Relaxed crystal structures

Cs2K2Cd3O5 (P-1), relaxed in r2SCAN:
{"group": "P-1", "cell": {"a": 6.581, "b": 9.202, "c": 9.448, "alpha": 65.91, "beta": 73.74, "gamma": 71.68}, "sites": [["Cs", "2i", 0.0523, 0.0799, 0.1504], ["Cs", "2i", 0.3922, 0.2099, 0.7483], ["K", "2i", 0.0547, 0.4498, 0.1957], ["K", "2i", 0.2426, 0.0696, 0.4783], ["Cd", "2i", 0.123, 0.642, 0.4077], ["Cd", "2i", 0.4026, 0.6829, 0.9955], ["Cd", "2i", 0.4341, 0.6682, 0.6713], ["O", "2i", 0.1121, 0.7532, 0.1554], ["O", "2i", 0.1824, 0.7796, 0.5236], ["O", "2i", 0.2315, 0.3775, 0.4607], ["O", "2i", 0.3184, 0.4982, 0.907], ["O", "2i", 0.4332, 0.8657, 0.7589]]}
